Relaxed crystal structures

Co4CuC4 (P-3m1), relaxed in r2SCAN:
{"group": "P-3m1", "cell": {"a": 2.456, "c": 18.893}, "sites": [["Co", "2c", 0, 0, 0.2147], ["Co", "2d", "1/3", "2/3", 0.1128], ["Cu", "1a", 0, 0, 0], ["C", "2c", 0, 0, 0.4066], ["C", "2d", "1/3", "2/3", 0.5934]]}

Co4CuC4 (P-3m1), relaxed in r2SCAN:
{"group": "P-3m1", "cell": {"a": 2.489, "c": 15.815}, "sites": [["Cu", "1a", 0, 0, 0], ["Co", "2d", "1/3", "2/3", 0.134], ["Co", "2d", "2/3", "1/3", 0.2544], ["C", "2d", "2/3", "1/3", 0.393], ["C", "2c", 0, 0, 0.3919]]}

Co4CuC4 (P-3m1), relaxed in r2SCAN:
{"group": "P-3m1", "cell": {"a": 2.467, "c": 105.195}, "sites": [["Co", "2d", "1/3", "2/3", 0.0097], ["Co", "2c", 0, 0, 0.029], ["Co", "2d", "2/3", "1/3", 0.0484], ["Co", "2d", "1/3", "2/3", 0.0677], ["Co", "2c", 0, 0, 0.087], ["Co", "2d", "2/3", "1/3", 0.1064], ["Co", "2d", "1/3", "2/3", 0.1257], ["Co", "2c", 0, 0, 0.1451], ["Co", "2d", "2/3", "1/3", 0.1644], ["Co", "2d", "1/3", "2/3", 0.1837], ["Co", "2c", 0, 0, 0.2031], ["Co", "2d", "2/3", "1/3", 0.2222], ["Cu", "2d", "1/3", "2/3", 0.2422], ["Cu", "2c", 0, 0, 0.2621], ["Cu", "2d", "2/3", "1/3", 0.282], ["C", "2c", 0, 0, 0.3156], ["C", "2d", "2/3", "1/3", 0.3156], ["C", "2c", 0, 0, 0.3491], ["C", "2d", "1/3", "2/3", 0.3491], ["C", "2c", 0, 0, 0.3827], ["C", "2d", "2/3", "1/3", 0.3827], ["C", "2c", 0, 0, 0.4162], ["C", "2d", "1/3", "2/3", 0.4162], ["C", "2c", 0, 0, 0.4497], ["C", "2d", "2/3", "1/3", 0.4497], ["C", "2c", 0, 0, 0.4832], ["C", "2d", "1/3", "2/3", 0.4832]]}

Co4CuC4 (I4/m), relaxed in r2SCAN:
{"group": "I4/m", "cell": {"a": 7.488, "c": 3.198}, "sites": [["Cu", "2a", 0, 0, 0], ["Co", "8h", 0.3125, 0.1367, 0], ["C", "8h", 0.0999, 0.2595, 0]]}

Co4CuC4 (P-3m1), relaxed in r2SCAN:
{"group": "P-3m1", "cell": {"a": 2.592, "c": 13.631}, "sites": [["Cu", "1a", 0, 0, 0], ["Co", "2d", "1/3", "2/3", 0.1528], ["C", "2c", 0, 0, 0.2352], ["C", "2c", 0, 0, 0.3375], ["Co", "2d", "2/3", "1/3", 0.4205]]}

Co4CuC4 (P-3m1), relaxed in r2SCAN:
{"group": "P-3m1", "cell": {"a": 2.471, "c": 102.292}, "sites": [["Cu", "2d", "1/3", "2/3", 0.0103], ["Cu", "2c", 0, 0, 0.0308], ["Cu", "2d", "2/3", "1/3", 0.0513], ["Co", "2d", "1/3", "2/3", 0.072], ["Co", "2c", 0, 0, 0.0915], ["Co", "2d", "2/3", "1/3", 0.1114], ["Co", "2d", "1/3", "2/3", 0.1313], ["Co", "2c", 0, 0, 0.1512], ["Co", "2d", "2/3", "1/3", 0.171], ["Co", "2d", "1/3", "2/3", 0.1909], ["Co", "2c", 0, 0, 0.2108], ["Co", "2d", "2/3", "1/3", 0.2307], ["Co", "2d", "1/3", "2/3", 0.2505], ["Co", "2c", 0, 0, 0.2706], ["Co", "2d", "2/3", "1/3", 0.2895], ["C", "2d", "2/3", "1/3", 0.3111], ["C", "2d", "1/3", "2/3", 0.311], ["C", "2c", 0, 0, 0.3448], ["C", "2d", "1/3", "2/3", 0.3448], ["C", "2c", 0, 0, 0.3793], ["C", "2d", "2/3", "1/3", 0.3793], ["C", "2c", 0, 0, 0.4137], ["C", "2d", "1/3", "2/3", 0.4137], ["C", "2c", 0, 0, 0.4482], ["C", "2d", "2/3", "1/3", 0.4482], ["C", "2c", 0, 0, 0.4827], ["C", "2d", "1/3", "2/3", 0.4827]]}

Co4CuC4 (R3m), relaxed in r2SCAN:
{"group": "R3m", "cell": {"a": 2.461, "c": 107.986}, "sites": [["Co", "3a", 0, 0, 0], ["Co", "3a", 0, 0, 0.0373], ["Co", "3a", 0, 0, 0.0747], ["Co", "3a", 0, 0, 0.1122], ["Co", "3a", 0, 0, 0.3514], ["Co", "3a", 0, 0, 0.3889], ["Co", "3a", 0, 0, 0.7597], ["Co", "3a", 0, 0, 0.797], ["Cu", "3a", 0, 0, 0.4832], ["Cu", "3a", 0, 0, 0.6472], ["C", "3a", 0, 0, 0.1827], ["C", "3a", 0, 0, 0.2154], ["C", "3a", 0, 0, 0.2481], ["C", "3a", 0, 0, 0.516], ["C", "3a", 0, 0, 0.5814], ["C", "3a", 0, 0, 0.6142], ["C", "3a", 0, 0, 0.8821], ["C", "3a", 0, 0, 0.9475]]}
